Relaxed structures from a DFT study of an O vacancy near the interface of HfO2/SiO2 on Si(110)

They can include metastable forms and reference structures, such as a clean host or a free molecule. Learned potentials proposed many of the starting structures, and made any amorphous part.

A periodic cell (H4Hf34O129Si122), relaxed in r2SCAN:
289
Lattice="10.8885 0 0 0 11.549 0 -0.6497 0.8591 35.8661" pbc="T T T"
Si 2.4 5.855 0.157
Si 6.71 7.972 0.249
Si 2.544 9.866 0.241
Si 6.757 3.959 0.334
Si 8.019 5.995 0.268
Si 1.178 7.911 0.309
Si 7.904 10.034 0.325
Si 1.228 0.228 0.546
Si 6.496 0.374 0.509
Si 8.101 2.047 0.5
Si 2.583 2.136 0.455
Si 1.104 3.943 0.522
Si 3.925 5.963 2.071
Si 5.305 7.908 2.175
Si 3.886 9.802 2.217
Si 5.354 4.068 2.263
Si 9.334 5.978 2.266
Si 10.723 7.915 2.276
Si 9.327 9.852 2.259
Si 5.182 0.206 2.391
Si 10.765 0.169 2.441
Si 9.434 2.098 2.404
Si 3.93 2.18 2.363
Si 10.694 4.055 2.433
Si 2.591 5.986 4.106
Si 6.639 0.186 4.237
Si 6.66 4.072 4.219
Si 8.008 5.996 4.206
Si 1.188 7.892 4.204
Si 6.616 7.893 4.156
Si 2.568 9.795 4.195
Si 7.994 9.808 4.205
Si 1.245 0.186 4.298
Si 7.987 2.119 4.25
Si 2.543 2.158 4.259
Si 1.206 4.089 4.297
Si 5.281 0.201 6.148
Si 5.287 4.064 6.131
Si 3.914 5.98 6.089
Si 9.36 5.99 6.139
Si 5.281 7.893 6.095
Si 10.742 7.896 6.149
Si 3.935 9.815 6.128
Si 9.359 9.812 6.142
Si 10.724 0.194 6.161
Si 3.934 2.138 6.151
Si 9.368 2.131 6.174
Si 10.725 4.069 6.215
Si 1.227 0.196 8.037
Si 7.991 5.988 8.048
Si 6.61 7.893 8.03
Si 6.633 0.207 8.07
Si 2.577 2.132 8.072
Si 8.003 2.132 8.106
Si 1.212 4.053 8.14
Si 6.64 4.055 8.061
Si 2.581 5.968 8.065
Si 1.229 7.906 8.065
Si 2.587 9.825 8.072
Si 7.977 9.812 8.066
Si 9.415 6 9.916
Si 10.701 11.73 9.883
Si 3.897 2.141 10.023
Si 9.406 2.126 10.019
Si 5.312 4.033 10.008
Si 3.919 5.937 10.032
Si -0.136 7.924 9.975
Si 5.255 7.89 9.96
Si 3.915 9.831 10.043
Si 9.351 9.821 9.983
Si 5.275 11.756 9.992
Si -0.16 4.076 10.073
Si 2.362 2.173 11.843
Si 6.855 4.028 11.814
Si 8.099 5.999 11.818
Si 6.714 7.881 11.789
Si 1.123 11.733 11.775
Si 1.245 7.875 11.885
Si 6.676 11.773 11.874
Si 8.111 2.066 11.989
Si 2.543 5.945 11.986
Si 2.529 9.848 11.989
Si 8.047 9.827 11.96
Si 1.025 4.074 12.135
Si 5.365 4.102 13.533
Si 5.153 0.449 13.625
Si 3.822 2.344 13.589
Si 5.391 8.003 13.685
Si -0.121 11.734 13.735
Si 4.063 6.012 13.798
Si 9.293 6 13.829
Si -0.06 7.784 13.805
Si 4.113 9.926 13.767
Si 9.512 9.698 13.868
Si 9.22 1.904 14.123
Si 10.454 3.992 14.18
O 1.218 0.386 14.729
H 5.849 0.753 14.878
H 8.298 6.223 14.917
O 6.372 8.306 14.97
O 3.261 2.783 15.115
O 5.612 3.952 15.207
O 0.87 7.778 15.199
O 3.486 5.482 15.287
O 8.76 9.345 15.303
O 8.241 1.462 15.405
O 3.883 9.698 15.394
O 0.281 4.215 15.678
Si 4.077 4.032 15.83
Si 7.274 9.225 15.939
O 6.816 10.78 16.093
Si 1.247 11.552 16.292
O 0.46 10.136 16.357
Si 7.606 0.562 16.62
Si 0.95 8.613 16.574
Si 3.459 9.919 16.917
O 2.714 11.359 16.94
O 0.481 1.083 17.15
Si -0.091 4.467 17.226
O 2.439 8.679 17.215
O 4.011 3.918 17.421
O 9.447 5.372 17.373
O 7.196 8.497 17.366
O 6.547 1.419 17.527
O 8.76 11.584 17.633
O -0.037 8.026 17.686
O 1.103 5.252 18.012
O 10.462 3.145 18.072
O 4.543 9.939 18.123
Si 0.605 1.949 18.526
Si 8.675 5.749 18.718
O 7.081 5.864 18.662
Si 6.54 1.806 19.108
O 8.999 7.33 19.169
Hf 6.874 7.933 19.194
Si 10.493 8.018 19.239
O 7.346 3.163 19.358
Hf 3.746 3.833 19.355
Hf 9.122 11.153 19.499
Si 1.276 5.571 19.613
O -0.2 1.024 19.725
O 5.028 2.089 19.727
O 4.797 7.922 19.683
Si 4.233 9.496 19.673
O 2.864 5.639 19.858
O 7.695 9.608 19.936
O 7.258 0.607 19.979
O 0.604 7.006 20
O 10.373 9.456 19.973
O 9.033 4.988 20.109
O 2.726 9.795 20.128
O 0.621 4.389 20.493
O 5.06 4.822 20.49
Hf 7.041 4.556 20.739
O 5.204 10.141 20.791
O 2.949 2.891 20.937
O 6.728 6.723 21.03
Hf 1.54 1.42 21.058
Hf 4.51 6.678 21.441
Hf 6.914 10.758 21.634
O 9.017 11.279 21.559
O 3.147 12.03 21.796
Hf 4.553 2.09 21.919
Hf 10.12 4.613 21.931
O 3.1 7.978 22.035
O 0.708 11.186 22.002
O 6.351 3.08 22.054
O 9.552 7.458 22.098
Hf 2.483 9.998 22.141
Hf 9.99 9.44 22.244
O 8.097 5.016 22.538
O 5.639 12.042 22.61
O 9.396 2.846 22.675
O 7.801 9.213 22.654
O 0.969 2.2 22.781
O 3.401 5.576 22.772
Hf 7.754 7.124 22.825
O 0.946 8.777 22.949
O 0.507 5.534 23.015
O 5.614 7.411 23.111
Hf 10.095 0.879 23.221
Hf 1.77 6.977 23.454
O 3.718 2.902 23.636
Hf 7.537 2.909 23.742
O 3.761 10.027 23.767
O 8.186 0.954 23.884
O 9.806 10.501 23.913
O 5.973 4.682 24.439
Hf 4.008 4.835 24.51
Hf 4.866 8.505 24.623
O 6.256 10.144 24.607
Hf 4.937 11.698 24.553
Hf 1.879 2.31 24.708
O 6.014 1.893 24.801
O 8.34 6.693 24.758
O 3.329 7.105 24.823
O 0.164 1.182 24.988
O 3.101 0.8 25.228
O 2.082 4.28 25.252
O 0.688 6.82 25.359
Hf 8.25 10.544 25.384
O 7.945 3.51 25.64
Hf 7.143 5.44 26.019
O 5.866 7.087 25.994
O 9.653 9.192 25.987
Hf 9.789 7.323 26.125
O 8.864 12.033 26.462
O 3.897 5.409 26.639
O 4.492 9.231 26.591
O 5.215 11.801 26.614
Hf 6.441 2.334 26.742
Hf 1.754 5.681 26.792
O 1.581 2.066 26.864
Hf -0.123 12.082 27.03
O 7.34 9.87 27.061
O 4.396 2.567 27.184
O 8.564 6.138 27.34
O 1.725 10.845 27.349
Hf 3.23 0.808 27.394
O 6.237 4.259 27.417
Hf 4.458 7.337 27.454
O 0.135 4.686 27.552
O 2.441 7.546 27.598
Hf 5.697 10.221 27.914
O -0.138 7.429 27.991
Hf 1.115 9.047 28.255
Hf 4.389 4.182 28.414
O -0.511 10.464 28.45
O 6.798 1.565 28.501
O -0.448 1.767 28.469
O 2.45 4.566 28.467
Hf 1.024 3.053 28.682
O 5.34 8.509 28.93
Hf 9.765 5.677 28.982
O 4.906 6.059 29.021
O 4.263 11.444 29.006
O 2.616 1.846 29.249
O 8.247 4.62 29.723
O 8.034 11.263 29.691
Si 9.515 10.633 29.823
Si 7.296 1.132 29.965
O 0.185 4.338 30.122
O 1.741 8.982 30.062
O 4.682 3.294 30.302
O 9.264 9.151 30.317
Hf 4.087 1.146 30.581
O 8.324 2.183 30.605
Hf 5.359 7.222 30.626
O 9.741 6.722 30.664
O -0.46 11.481 30.847
O 6.011 0.901 30.911
O 7.228 7.558 31.01
Si 8.165 3.731 31.063
Si 8.792 7.9 31.199
O 3.992 8.402 31.367
Si 2.396 8.486 31.478
O 0.433 2.305 31.624
Si 0.05 3.889 31.693
Si 5.188 4.043 31.704
O 4.833 5.593 31.7
O 6.784 3.888 31.88
O 1.799 7.032 31.872
Si -0.223 0.889 32.111
O 9.386 4.062 32.102
O 3.273 11.77 32.106
O 1.102 4.655 32.649
O 8.98 8.345 32.745
O 1.987 9.496 32.661
O 4.412 3.097 32.798
O 9.276 1.107 32.907
Si 2.27 11.017 33.129
O 0.846 11.77 33.105
Si 1.289 6.198 33.151
O -0.179 6.635 33.636
Si 9.581 7.686 34.071
Si 4.347 3.055 34.429
O 2.274 6.414 34.444
Si 8.961 1.154 34.484
O 2.75 10.94 34.688
O 8.134 2.493 34.897
O 2.803 3.066 34.908
O 5.11 4.407 34.931
O 8.43 6.883 34.873
H 5.152 8.802 34.928
O 8.185 11.33 34.886
O 5.03 1.688 34.986
O -0.631 8.84 34.986
O -0.51 1.272 35.214
H -0.493 4.626 35.251

A periodic cell (H4Hf34O129Si122, charge +2), relaxed in r2SCAN:
289
Lattice="10.8885 0 0 0 11.549 0 -0.6497 0.8591 35.8661" pbc="T T T"
Si 2.397 5.842 0.128
Si 8.019 5.986 0.248
Si 6.696 7.963 0.229
Si 2.549 9.857 0.214
Si 6.749 3.953 0.323
Si 1.169 7.908 0.291
Si 7.893 10.023 0.306
Si 2.575 2.129 0.431
Si 1.218 0.217 0.53
Si 6.481 0.372 0.495
Si 8.099 2.035 0.483
Si 1.087 3.937 0.501
Si 3.913 5.957 2.054
Si 5.3 7.895 2.157
Si 3.873 9.798 2.203
Si 9.319 9.847 2.243
Si 3.917 2.18 2.347
Si 5.351 4.058 2.255
Si 9.326 5.977 2.254
Si 10.725 7.904 2.265
Si 5.173 0.196 2.382
Si 10.766 0.155 2.432
Si 9.428 2.091 2.393
Si 10.695 4.042 2.423
Si 2.592 5.976 4.092
Si 6.606 7.894 4.139
Si 6.627 0.186 4.227
Si 2.543 2.146 4.247
Si 7.984 2.108 4.238
Si 6.651 4.069 4.212
Si 8.004 5.985 4.194
Si 1.18 7.888 4.196
Si 2.564 9.782 4.183
Si 7.989 9.801 4.189
Si 1.237 0.185 4.293
Si 1.202 4.087 4.289
Si 5.278 0.191 6.144
Si 3.923 2.139 6.149
Si 5.287 4.053 6.127
Si 3.906 5.978 6.079
Si 9.352 5.99 6.128
Si 5.279 7.88 6.083
Si 10.736 7.888 6.138
Si 3.924 9.818 6.121
Si 9.348 9.811 6.129
Si 10.718 0.184 6.152
Si 9.359 2.131 6.168
Si 10.722 4.059 6.207
Si 1.211 0.202 8.033
Si 7.994 5.973 8.043
Si 6.604 7.892 8.019
Si 6.626 0.204 8.072
Si 2.567 2.126 8.068
Si 8.003 2.121 8.103
Si 1.197 4.059 8.14
Si 6.631 4.055 8.059
Si 2.575 5.963 8.056
Si 1.218 7.91 8.054
Si 2.58 9.818 8.067
Si 7.976 9.8 8.057
Si 9.408 6.008 9.921
Si 5.251 7.883 9.949
Si 10.692 11.714 9.881
Si 3.886 2.142 10.022
Si 9.389 2.131 10.032
Si 5.303 4.028 10.004
Si 3.903 5.943 10.026
Si -0.132 7.915 9.974
Si 3.902 9.833 10.041
Si 9.335 9.819 9.984
Si 5.27 11.748 9.991
Si -0.159 4.061 10.087
Si 2.351 2.154 11.829
Si 6.841 4.046 11.806
Si 8.101 6.001 11.827
Si 6.704 7.895 11.776
Si 1.103 11.728 11.776
Si 1.23 7.88 11.895
Si 6.66 11.779 11.884
Si 8.1 2.063 12.003
Si 2.537 5.928 11.988
Si 2.535 9.833 11.996
Si 8.055 9.823 11.973
Si 1.012 4.074 12.155
Si 5.357 4.084 13.529
Si 5.151 0.447 13.644
Si 3.792 2.349 13.59
Si 5.406 7.986 13.689
Si -0.122 11.746 13.743
Si 4.035 6.024 13.809
Si 9.278 5.998 13.84
Si -0.056 7.766 13.829
Si 4.106 9.927 13.796
Si 9.515 9.701 13.894
Si 9.193 1.908 14.14
Si 10.451 3.986 14.199
O 1.212 0.445 14.714
H 5.797 0.839 14.903
H 8.278 6.198 14.925
O 6.406 8.307 14.934
O 3.25 2.789 15.105
O 5.596 3.966 15.19
O 0.88 7.744 15.201
O 3.471 5.473 15.275
O 8.771 9.328 15.312
O 8.22 1.462 15.399
O 3.918 9.64 15.404
O 0.283 4.226 15.669
Si 4.066 4.03 15.846
Si 7.276 9.224 15.951
O 6.815 10.785 16.032
O 0.499 10.124 16.253
Si 1.261 11.554 16.272
Si 7.597 0.549 16.632
Si 0.956 8.608 16.572
Si 3.471 9.909 16.929
O 2.745 11.356 16.871
O 0.482 1.04 17.161
Si -0.095 4.468 17.232
O 2.439 8.679 17.214
O 4.006 3.909 17.42
O 9.438 5.364 17.356
O 7.17 8.501 17.361
O 6.535 1.402 17.523
O 8.757 11.556 17.612
O -0.056 8.066 17.671
O 10.467 3.124 18.035
O 1.098 5.262 17.994
O 4.546 9.948 18.129
Si 0.609 1.937 18.528
O 7.075 5.873 18.638
Si 8.667 5.749 18.707
Si 6.533 1.805 19.111
O 9 7.33 19.15
Hf 6.871 7.93 19.216
Si 10.486 8.025 19.236
O 7.333 3.168 19.333
Hf 3.751 3.834 19.376
Hf 9.117 11.152 19.506
Si 1.277 5.575 19.602
O -0.202 1.025 19.72
O 5.023 2.083 19.724
O 4.797 7.925 19.681
Si 4.239 9.5 19.688
O 2.864 5.637 19.84
O 7.699 9.61 19.925
O 7.259 0.607 19.971
O 0.613 7.017 19.972
O 10.373 9.463 19.966
O 9.029 4.982 20.09
O 2.732 9.808 20.128
O 0.615 4.392 20.469
O 5.063 4.826 20.493
Hf 7.043 4.55 20.736
O 5.218 10.14 20.796
O 2.948 2.89 20.935
O 6.739 6.724 21.017
Hf 1.541 1.409 21.069
Hf 4.516 6.684 21.456
O 9.019 11.279 21.554
Hf 6.921 10.761 21.651
O 3.15 12.03 21.807
Hf 4.555 2.09 21.932
Hf 10.124 4.611 21.925
O 6.358 3.076 22.043
O 3.104 7.981 22.03
O 0.709 11.183 22
O 9.562 7.456 22.084
Hf 9.999 9.439 22.246
Hf 2.488 9.996 22.153
O 8.104 5.016 22.526
O 7.809 9.207 22.642
O 5.643 12.044 22.612
O 9.4 2.846 22.67
O 0.973 2.2 22.779
O 3.407 5.575 22.767
Hf 7.768 7.121 22.824
O 0.516 5.528 23.002
O 0.951 8.775 22.953
O 5.625 7.408 23.105
Hf 10.097 0.881 23.229
Hf 1.773 6.972 23.457
O 3.723 2.905 23.635
Hf 7.54 2.908 23.742
O 3.77 10.023 23.77
O 8.186 0.952 23.876
O 9.804 10.499 23.91
O 5.984 4.681 24.431
Hf 4.018 4.84 24.512
Hf 4.88 8.501 24.626
O 6.27 10.14 24.6
Hf 4.946 11.695 24.558
Hf 1.886 2.311 24.71
O 6.018 1.893 24.8
O 8.352 6.699 24.754
O 3.341 7.098 24.817
O 0.169 1.182 24.988
O 3.11 0.8 25.226
O 2.092 4.282 25.251
O 0.695 6.819 25.354
Hf 8.259 10.539 25.393
O 7.955 3.508 25.635
Hf 7.155 5.436 26.015
O 5.875 7.082 25.991
O 9.676 9.2 25.994
Hf 9.799 7.328 26.123
O 8.865 12.036 26.464
O 3.906 5.408 26.638
O 4.505 9.227 26.589
O 5.227 11.795 26.614
Hf 6.455 2.33 26.741
Hf 1.761 5.683 26.793
O 1.589 2.063 26.86
Hf -0.118 12.078 27.03
O 7.352 9.856 27.065
O 4.408 2.561 27.181
O 8.574 6.139 27.337
O 1.733 10.843 27.346
Hf 3.238 0.805 27.388
O 6.247 4.256 27.411
Hf 4.469 7.333 27.454
O 0.141 4.681 27.55
O 2.454 7.546 27.595
Hf 5.708 10.217 27.913
O -0.122 7.421 27.989
Hf 1.127 9.047 28.247
Hf 4.396 4.179 28.402
O -0.501 10.46 28.45
O 6.803 1.563 28.505
O -0.435 1.757 28.476
O 2.458 4.568 28.465
Hf 1.034 3.051 28.669
O 5.343 8.508 28.935
Hf 9.775 5.674 28.972
O 4.917 6.054 29.022
O 4.271 11.438 29.004
O 2.627 1.846 29.245
O 8.255 4.622 29.725
O 8.047 11.265 29.699
Si 9.524 10.627 29.819
Si 7.304 1.131 29.967
O 0.193 4.327 30.122
O 1.753 8.988 30.06
O 4.693 3.291 30.295
O 9.266 9.144 30.311
Hf 4.097 1.142 30.565
O 8.332 2.183 30.611
Hf 5.366 7.222 30.619
O 9.758 6.713 30.668
O 6.019 0.902 30.916
O -0.442 11.461 30.854
O 7.236 7.544 31.016
Si 8.171 3.733 31.06
Si 8.799 7.889 31.183
O 4 8.397 31.381
Si 2.406 8.49 31.47
O 0.442 2.299 31.644
Si 0.052 3.881 31.687
Si 5.198 4.046 31.687
O 4.835 5.593 31.704
O 6.791 3.889 31.885
O 1.797 7.038 31.871
Si -0.212 0.88 32.105
O 9.392 4.058 32.108
O 3.274 11.781 32.108
O 1.1 4.651 32.655
O 8.992 8.337 32.736
O 1.992 9.494 32.665
O 4.418 3.1 32.79
O 9.279 1.094 32.899
Si 1.296 6.193 33.135
Si 2.272 11.018 33.112
O 0.844 11.767 33.128
O -0.155 6.637 33.675
Si 9.583 7.681 34.056
Si 4.34 3.052 34.405
O 2.289 6.4 34.439
Si 8.945 1.144 34.46
O 2.76 10.939 34.684
O 8.122 2.486 34.886
O 2.797 3.064 34.899
O 5.097 4.397 34.941
O 8.431 6.876 34.868
H 5.132 8.785 34.915
O 8.155 11.327 34.87
O 5.014 1.685 34.987
O 10.231 8.839 34.998
O -0.547 1.25 35.236
H -0.525 4.601 35.247

A periodic cell (H4Hf34O129Si122, charge +1, net moment 1 μB), relaxed in r2SCAN:
289
Lattice="10.8885 0 0 0 11.549 0 -0.6497 0.8591 35.8661" pbc="T T T"
Si 2.403 5.856 0.139
Si 6.713 7.975 0.239
Si 2.539 9.869 0.242
Si 6.762 3.959 0.316
Si 8.018 5.999 0.26
Si 1.182 7.912 0.307
Si 7.91 10.037 0.303
Si 2.578 2.14 0.449
Si 1.22 0.233 0.522
Si 6.5 0.377 0.485
Si 8.108 2.047 0.473
Si 1.105 3.949 0.511
Si 3.934 5.964 2.053
Si 5.361 4.068 2.248
Si 5.311 7.911 2.166
Si 3.893 9.805 2.209
Si 9.33 9.853 2.243
Si 3.936 2.18 2.35
Si 9.337 5.981 2.256
Si 10.726 7.916 2.271
Si 5.192 0.209 2.373
Si 10.763 0.173 2.421
Si 9.434 2.102 2.385
Si 10.696 4.058 2.422
Si 2.601 5.987 4.091
Si 6.624 7.896 4.149
Si 6.648 0.188 4.221
Si 7.994 2.121 4.237
Si 2.552 2.159 4.246
Si 6.668 4.073 4.206
Si 8.014 5.998 4.198
Si 1.199 7.894 4.196
Si 2.576 9.798 4.187
Si 8.002 9.809 4.192
Si 1.252 0.188 4.278
Si 1.215 4.09 4.283
Si 5.292 0.202 6.133
Si 10.736 0.195 6.147
Si 3.945 2.139 6.138
Si 5.299 4.065 6.121
Si 3.927 5.982 6.075
Si 9.372 5.992 6.129
Si 5.292 7.895 6.092
Si 10.756 7.896 6.144
Si 3.946 9.817 6.121
Si 9.372 9.812 6.129
Si 9.381 2.132 6.161
Si 10.736 4.071 6.203
Si 1.241 0.195 8.025
Si 8.008 5.991 8.041
Si 6.625 7.894 8.03
Si 6.65 0.206 8.052
Si 2.589 2.134 8.06
Si 8.02 2.132 8.095
Si 1.226 4.056 8.126
Si 6.657 4.056 8.05
Si 2.598 5.968 8.053
Si 1.246 7.907 8.062
Si 2.602 9.826 8.069
Si 7.993 9.811 8.056
Si 9.43 6.011 9.913
Si -0.169 11.727 9.875
Si 3.918 2.138 10.005
Si 9.43 2.126 10.008
Si 5.334 4.031 10.001
Si 3.938 5.936 10.019
Si -0.112 7.928 9.981
Si 5.271 7.891 9.965
Si 3.932 9.829 10.042
Si 9.369 9.817 9.973
Si 5.293 11.752 9.972
Si -0.146 4.082 10.06
Si 2.383 2.167 11.826
Si 6.89 4.024 11.805
Si 8.11 6.012 11.814
Si 6.709 7.888 11.816
Si 1.149 11.724 11.763
Si 6.706 11.77 11.842
Si 1.267 7.887 11.903
Si 8.063 9.818 11.95
Si 8.143 2.053 11.982
Si 2.561 5.954 11.968
Si 2.568 9.854 12.007
Si 1.055 4.073 12.113
Si 5.385 4.116 13.505
Si 5.213 0.471 13.604
Si 3.852 2.345 13.559
Si 5.395 8.025 13.734
Si -0.088 11.674 13.725
Si 4.078 6.026 13.778
Si 9.317 5.994 13.816
Si -0.026 7.777 13.836
Si 4.147 9.973 13.808
Si 9.512 9.667 13.865
Si 9.271 1.871 14.112
Si 10.461 3.971 14.123
O 1.268 11.752 14.729
H 5.943 0.785 14.839
H 8.326 6.196 14.913
O 6.356 8.31 15.049
O 3.274 2.771 15.089
O 5.623 3.962 15.187
O 0.894 7.802 15.246
O 3.479 5.48 15.259
O 8.762 9.341 15.314
O 8.325 1.462 15.441
O 3.947 9.874 15.46
O 0.24 4.179 15.659
Si 4.081 4.033 15.778
Si 7.287 9.245 15.973
O 6.857 10.81 16.137
Si 1.245 11.483 16.307
O 0.445 10.096 16.533
Si 1.024 8.583 16.646
Si 7.673 0.577 16.65
O 0.437 1.129 16.992
Si 3.512 9.987 16.988
O 2.664 11.379 17.072
Si -0.202 4.441 17.17
O 2.54 8.696 17.217
O 9.391 5.406 17.345
O 4.016 3.922 17.374
O 7.231 8.562 17.432
O 6.649 1.448 17.586
O 8.814 11.585 17.687
O 0.145 7.904 17.799
O 10.197 3.112 17.985
O 1.013 5.076 18.033
O 4.597 10.034 18.203
Si 0.256 1.883 18.378
Si 8.682 5.76 18.731
O 7.082 5.861 18.724
Si 6.636 1.807 19.171
O 9.021 7.338 19.154
Hf 6.896 7.941 19.24
Hf 3.919 3.925 19.299
Si -0.333 7.915 19.32
O 7.445 3.158 19.451
Hf 9.063 10.984 19.531
Si 1.219 5.369 19.628
O -0.19 0.974 19.668
O 5.119 2.13 19.738
O 2.801 5.525 19.811
O 4.844 8 19.756
Si 4.332 9.602 19.769
O 10.443 9.364 20.041
O 7.304 0.585 20.056
O 9.081 5.01 20.118
O 0.528 6.782 20.094
O 7.725 9.557 20.083
O 2.808 9.885 20.186
O 0.591 4.128 20.477
O 5.103 4.943 20.509
O 2.921 2.811 20.637
Hf 7.076 4.6 20.77
O 5.301 10.21 20.912
Hf 1.468 1.468 21.071
O 6.794 6.78 21.088
Hf 4.582 6.773 21.526
O 9.099 11.24 21.554
O 3.066 0.573 21.868
Hf 4.494 2.147 21.869
Hf 10.13 4.519 21.948
Hf 6.982 10.898 21.875
O 0.693 11.248 22.013
O 6.293 3.15 22.071
O 3.134 8.033 22.073
O 9.568 7.488 22.16
Hf 2.467 10.049 22.173
Hf 10.019 9.444 22.314
O 8.127 5.025 22.526
O 5.523 0.603 22.613
O 0.895 2.298 22.726
O 3.421 5.612 22.749
O 9.311 2.826 22.766
O 0.532 5.501 22.948
Hf 7.797 7.127 22.896
O 7.898 9.285 22.879
O 0.969 8.796 22.962
Hf 10.057 0.881 23.214
O 5.658 7.439 23.168
Hf 1.763 6.971 23.438
O 7.995 0.783 23.569
O 3.664 2.957 23.574
Hf 7.439 2.882 23.756
O 3.665 10.054 23.822
O 9.923 10.576 23.981
O 5.96 4.63 24.452
Hf 4.004 4.88 24.511
O 6.152 10.196 24.483
Hf 4.804 11.744 24.529
Hf 1.825 2.386 24.699
Hf 4.818 8.539 24.653
O 5.996 1.854 24.849
O 8.35 6.482 24.764
O 3.318 7.089 24.813
O 0.091 1.328 24.956
O 2.998 0.859 25.192
O 2.092 4.332 25.242
Hf 8.159 10.47 25.234
O 0.699 6.81 25.316
O 7.904 3.439 25.65
O 9.403 8.992 25.78
O 5.866 7.073 25.987
Hf 7.107 5.378 26.067
Hf 9.77 7.197 26.11
O 8.815 12.014 26.26
O 3.92 5.417 26.645
O 4.498 9.237 26.58
O 5.061 11.766 26.572
O 1.541 2.111 26.833
Hf 6.41 2.247 26.782
Hf 1.77 5.722 26.801
O 7.268 9.956 26.96
Hf -0.218 12.117 26.957
O 4.385 2.539 27.239
O 1.644 10.859 27.297
Hf 3.139 0.808 27.391
O 8.517 6.107 27.37
O 6.263 4.156 27.487
O 0.119 4.754 27.526
Hf 4.482 7.374 27.468
O 2.446 7.571 27.599
Hf 5.699 10.315 27.935
O -0.165 7.463 27.96
Hf 1.084 9.061 28.255
O 6.717 1.161 28.42
O 10.34 1.828 28.358
Hf 4.376 4.196 28.418
O 2.428 4.561 28.448
O 10.295 10.487 28.369
Hf 0.974 3.066 28.642
O 5.369 8.554 28.908
Hf 9.737 5.672 29.006
O 4.943 6.073 29.006
O 4.145 11.436 28.995
O 2.518 1.84 29.239
O 8.223 4.602 29.715
Si 9.533 10.611 29.812
O 7.997 11.119 29.825
Si 7.229 0.995 29.957
O 1.738 8.995 30.049
O 0.151 4.316 30.103
O 4.643 3.288 30.287
O 9.47 9.111 30.316
O 8.231 2.137 30.46
Hf 4.004 1.145 30.57
Hf 5.402 7.242 30.61
O 9.736 6.683 30.695
O -0.441 11.537 30.76
O 5.93 0.855 30.888
O 7.272 7.654 30.932
Si 8.13 3.662 31.019
Si 8.839 7.919 31.197
O 3.994 8.382 31.319
Si 2.4 8.468 31.457
O 0.456 2.289 31.625
Si 0.031 3.86 31.681
Si 5.179 4.028 31.692
O 4.902 5.596 31.667
O 1.798 7.011 31.837
O 6.766 3.801 31.856
Si -0.225 0.875 32.084
O 9.354 3.963 32.058
O 3.225 11.766 32.094
O 1.062 4.656 32.627
O 8.972 8.368 32.742
O 2.011 9.459 32.659
O 4.378 3.111 32.784
O 9.262 1.097 32.86
Si 1.272 6.199 33.129
Si 2.247 10.987 33.126
O 0.803 11.697 33.072
O -0.192 6.653 33.603
Si 9.577 7.702 34.068
Si 4.338 3.062 34.421
O 2.26 6.412 34.416
Si 8.966 1.151 34.452
O 2.733 10.94 34.678
O 8.145 2.491 34.869
O 2.796 3.073 34.899
O 5.111 4.412 34.91
O 8.427 6.892 34.86
H 5.151 8.801 34.92
O 8.195 11.328 34.863
O 5.027 1.693 34.964
O -0.627 8.849 34.98
O -0.493 1.272 35.161
H -0.49 4.635 35.237
